Relaxed structures: Fm-3m TiC(100) on Fm-3m MgO(100)

1 cell of TiC(100) on 1 of MgO(100), with [01-1] along [011]; the film is strained by −3.3% and −3.3% in the plane and +1.7% along its normal. The learned potential PET-MAD placed the film on the substrate, for up to three pairs of terminations. DFT then relaxed up to 6 Å on each side of the interface, with the rest of the substrate held and the rest of the film rigid, and the same atoms of each slab alone.

The strained slab of Fm-3m TiC(100) alone (6 C and 6 Ti atoms), relaxed in r2SCAN+rVV10:
12
Lattice="2.9591 0 0 0 2.9591 0 0 0 25.6" pbc="T T F"
C 0.004 2.956 7.279
Ti 1.483 1.476 7.386
C 1.484 1.476 9.501
Ti 0.004 2.956 9.531
Ti 1.484 1.476 11.708
C 0.004 2.956 11.696
C 1.485 1.476 13.904
Ti 0.004 2.957 13.889
Ti 1.485 1.478 16.063
C 0.004 2.955 16.088
Ti 0.005 2.956 18.191
C 1.485 1.477 18.307
